Relaxed point defects in As2Te3 (R-3m)

Each is one defect in a periodic cell, named by the atoms that it adds and removes. Nearby atoms may have rearranged, and its site needn't be the most stable one. Unless it was free, the lattice is the bulk crystal's, which may come from another functional.

One Te vacancy (As20Te29, charge -2), relaxed in r2SCAN+rVV10:
49
Lattice="10.1192 -3.5054 0 -4.0477 2.3369 -9.9883 0 14.0216 0" pbc="T T T"
Te -2.018 5.771 -9.965
Te 0.061 9.281 -9.972
Te -1.968 12.703 -9.968
Te 0.026 2.269 -9.939
As -2.161 15.164 -8.777
As 2.151 8.245 -8.41
As 4.091 4.631 -8.333
As -1.846 8.108 -8.28
As -0.01 11.732 -8.24
As 1.862 1.109 -7.953
As 6.179 1.229 -7.993
As -0.047 4.697 -8.027
As 6.046 8.135 -7.921
As 4.074 11.67 -7.779
Te -2.017 3.425 -6.592
Te 6.083 3.466 -6.629
Te 4.093 6.887 -6.59
Te 0.002 7.014 -6.552
Te -1.948 10.477 -6.56
Te 2.107 10.464 -6.561
Te 2.008 3.494 -6.536
Te -0.071 13.998 -6.535
Te 6.13 10.473 -6.44
Te 3.983 -0.028 -6.269
Te 5.964 -1.191 -3.589
Te 4.113 2.364 -3.575
Te 2.088 5.708 -3.605
Te -0.057 2.246 -3.53
Te 6.217 5.881 -3.472
Te 0.036 9.292 -3.495
Te 4.054 9.341 -3.457
Te 8.078 9.303 -3.526
Te 8.128 2.322 -3.419
Te 1.666 12.611 -3.005
As 7.936 -2.32 -2.197
As 2.001 8.054 -2.225
As 6.054 1.264 -2.054
As 4.143 4.656 -2.086
As 6.19 8.3 -1.892
As 1.649 1.047 -1.782
As 8.143 4.751 -1.793
As -0.202 4.65 -1.666
As 3.991 11.597 -1.626
As 0.24 13.223 -0.832
Te 8.083 -0.063 -0.09
Te 6.075 3.481 -0.059
Te 0.025 6.962 -0.023
Te 8.173 7.02 -0.004
Te 6.148 10.493 0

One interstitial Te atom (As20Te31, charge -2), relaxed in r2SCAN+rVV10:
51
Lattice="10.1192 -3.5054 0 -4.0477 2.3369 -9.9883 0 14.0216 0" pbc="T T T"
Te 2.068 5.89 -9.977
Te 4.023 9.347 -9.959
Te -2.103 12.839 -9.972
Te 5.986 -1.134 -9.879
Te -0.054 2.364 -9.937
Te 1.972 12.824 -9.864
Te 3.991 2.429 -9.825
Te -2.072 5.933 -9.793
Te -0.084 9.346 -9.81
Te 6.015 6.333 -9.202
As 6.09 1.191 -8.157
As -0.049 4.762 -8.195
As 2.189 1.232 -8.123
As 1.792 8.308 -8.114
As 3.89 11.755 -8.13
As -0.048 11.8 -8.013
As -2.078 15.125 -8.003
As 4.007 5.019 -7.783
As -2.237 8.427 -7.824
As 6.143 8.566 -7.452
Te -2.043 3.556 -6.62
Te 3.974 0.013 -6.484
Te 1.961 3.397 -6.482
Te 1.897 10.574 -6.488
Te -0.078 14.051 -6.461
Te 5.803 3.687 -6.36
Te 0.07 7.013 -6.401
Te 6.062 10.942 -6.151
Te 4.081 7.447 -6.101
Te -2.038 10.705 -6.147
Te 7.501 2.344 -3.998
As -0.052 4.709 -4.036
Te 2.584 5.675 -3.985
Te 0.076 9.153 -3.636
Te 4.075 9.463 -3.478
Te -0.072 2.102 -3.397
Te 6.117 5.859 -3.391
Te 6.021 -1.138 -3.313
Te 3.967 2.308 -3.294
Te 8.07 9.357 -3.259
Te 1.937 12.918 -3.29
As 2.039 7.843 -2.39
As 8.291 4.178 -2.258
As 5.838 1.09 -1.701
As 4.326 4.68 -1.732
As 6.173 8.14 -1.679
As 3.753 11.649 -1.731
As -0.123 11.716 -1.675
As 7.989 -2.162 -1.611
As 2 1.275 -1.615
Te 0.034 5.741 -1.579

One interstitial As atom (As21Te30, charge +5), loosely relaxed in r2SCAN+rVV10:
51
Lattice="10.1192 -3.5054 0 -4.0477 2.3369 -9.9883 0 14.0216 0" pbc="T T T"
Te 0.038 2.398 -9.984
Te 2.007 5.808 -9.969
Te 3.98 2.291 -9.91
Te 0.056 9.344 -9.877
Te 2.144 12.802 -9.772
As 5.74 7.89 -8.556
As -2.029 1.651 -8.443
As 2.05 1.186 -8.178
As 0.033 4.754 -8.157
As 1.972 8.051 -8.202
As -1.869 8.224 -8.248
As 5.957 1.286 -7.994
As 3.949 11.814 -8.013
As 3.957 4.505 -7.852
As 0.299 11.473 -7.934
As -2.342 13.071 -7.251
Te -2.024 3.585 -6.567
Te 4.127 6.994 -6.624
Te 0.006 7.069 -6.551
Te 6.06 3.522 -6.464
Te 3.983 0.088 -6.45
Te 1.921 3.526 -6.431
Te 2.152 10.412 -6.432
Te -1.86 10.508 -6.375
Te 0.028 13.904 -6.265
Te 5.674 10.372 -5.813
Te 0.051 2.208 -3.568
Te 8.119 2.345 -3.573
Te 6.135 -1.08 -3.549
Te 2.035 5.72 -3.499
Te 6.079 5.82 -3.52
Te 0.013 9.339 -3.478
Te 4.159 9.386 -3.5
Te 2.081 12.836 -3.474
Te 4.085 2.361 -3.447
Te 8.232 9.351 -3.442
As 0.036 4.57 -2.147
As 6.157 8.193 -2.142
As 8.041 -2.193 -2.025
As 6.181 1.264 -2.013
As 8.081 4.773 -2.031
As 2.069 1.227 -1.896
As 3.997 11.773 -1.917
As 1.759 8.033 -1.835
As 4.045 4.58 -1.677
As 0.057 11.715 -1.717
Te 2.152 10.46 -0.163
Te -0.026 6.871 -0.125
Te 0.023 0.058 -0.01
Te 2.016 3.525 -0.026
Te 8.102 6.987 -0.032

One interstitial As atom (As21Te30, charge +4, atomic moments summing to 0.6 μB), relaxed in r2SCAN+rVV10:
51
Lattice="10.1192 -3.5054 0 -4.0477 2.3369 -9.9883 0 14.0216 0" pbc="T T T"
Te -4.021 2.371 -9.975
Te 2.045 5.885 -9.977
Te 4.024 2.311 -9.853
Te 2.067 12.846 -9.894
Te 0.029 9.379 -9.84
As 5.717 7.879 -8.533
As -2.017 1.602 -8.433
As 2.062 1.151 -8.308
As -1.918 8.154 -8.269
As 1.946 8.067 -8.183
As 0.094 4.669 -8.073
As 5.961 1.249 -8.031
As 4.001 11.795 -8.031
As 4.03 4.532 -7.894
As 0.204 11.463 -7.65
As -2.481 13.015 -7.22
Te -1.956 3.555 -6.576
Te 4.093 7.011 -6.566
Te 3.979 0.061 -6.499
Te 1.981 3.492 -6.457
Te 6.065 3.491 -6.466
Te -0.002 7.045 -6.542
Te 2.204 10.422 -6.358
Te -1.895 10.466 -6.263
Te -0.057 13.92 -6.248
Te 5.924 10.981 -5.955
Te 2.117 5.691 -3.596
Te 4.013 9.26 -3.597
Te 0.058 2.222 -3.539
Te 8.147 2.398 -3.54
Te 6.096 5.792 -3.51
Te 0.048 9.324 -3.532
Te 8.071 9.406 -3.457
Te 2.072 12.818 -3.497
Te 6.115 -1.01 -3.445
Te 4.095 2.399 -3.407
As 6.04 8.18 -2.187
As 0.152 4.583 -2.11
As 2.061 1.184 -1.987
As 6.179 1.327 -2.002
As 8.133 4.727 -1.984
As 1.97 8.095 -2.047
As 7.914 -2.303 -1.92
As 3.892 11.613 -1.889
As 0.089 11.625 -1.738
As 4.082 4.663 -1.625
Te 2.07 10.425 -0.281
Te -0.028 6.878 -0.075
Te 4.078 0.003 -0.014
Te 2.023 3.53 -0.027
Te 8.115 7.008 -0.022

As in place of one Te atom (As21Te29, charge -1), relaxed in r2SCAN+rVV10:
50
Lattice="10.1192 -3.5054 0 -4.0477 2.3369 -9.9883 0 14.0216 0" pbc="T T T"
Te 0.005 2.337 -9.964
Te -2.022 12.848 -9.97
Te 2.027 12.85 -9.959
Te 6.085 -1.164 -9.949
Te 2.021 5.827 -9.948
As -2.1 15.241 -8.255
As 2.058 8.064 -8.17
As 6.186 8.238 -8.214
As 1.99 1.134 -8.077
As 6.067 1.158 -8.084
As 0.022 4.648 -8.136
As 4.051 4.692 -8.123
As -1.999 8.183 -8.139
As 0.074 11.7 -8.101
As 4.045 11.674 -8.148
Te -2.034 10.542 -6.552
Te 6.073 10.532 -6.566
Te 4.07 -0.01 -6.497
Te -2.05 3.511 -6.514
Te 1.999 3.52 -6.524
Te 6.066 3.546 -6.512
Te -0.015 7.04 -6.531
Te 4.022 7.028 -6.536
Te 2.042 10.522 -6.544
Te 0.014 14.042 -6.523
Te -0.027 2.314 -3.454
Te 4.057 2.272 -3.475
Te 8.108 2.256 -3.479
Te 4.098 9.357 -3.474
Te 2.074 12.849 -3.46
As 6.072 -1.159 -3.363
Te 2.042 5.816 -3.429
Te 6.077 5.829 -3.445
Te -0.005 9.339 -3.437
Te 8.094 9.358 -3.445
As 7.923 -2.193 -1.974
As 6.071 1.02 -1.985
As 4.195 11.791 -2.005
As 8.084 4.68 -1.87
As 6.094 8.209 -1.851
As 2.005 1.173 -1.844
As -0.035 4.659 -1.785
As 4.039 4.69 -1.82
As 2.047 8.166 -1.844
As 0.021 11.683 -1.81
Te 8.097 0 -0.006
Te 2.022 3.504 -0.005
Te 0.002 7.011 -0.014
Te 4.045 7.012 -0.02
Te 8.102 7.005 -0.03
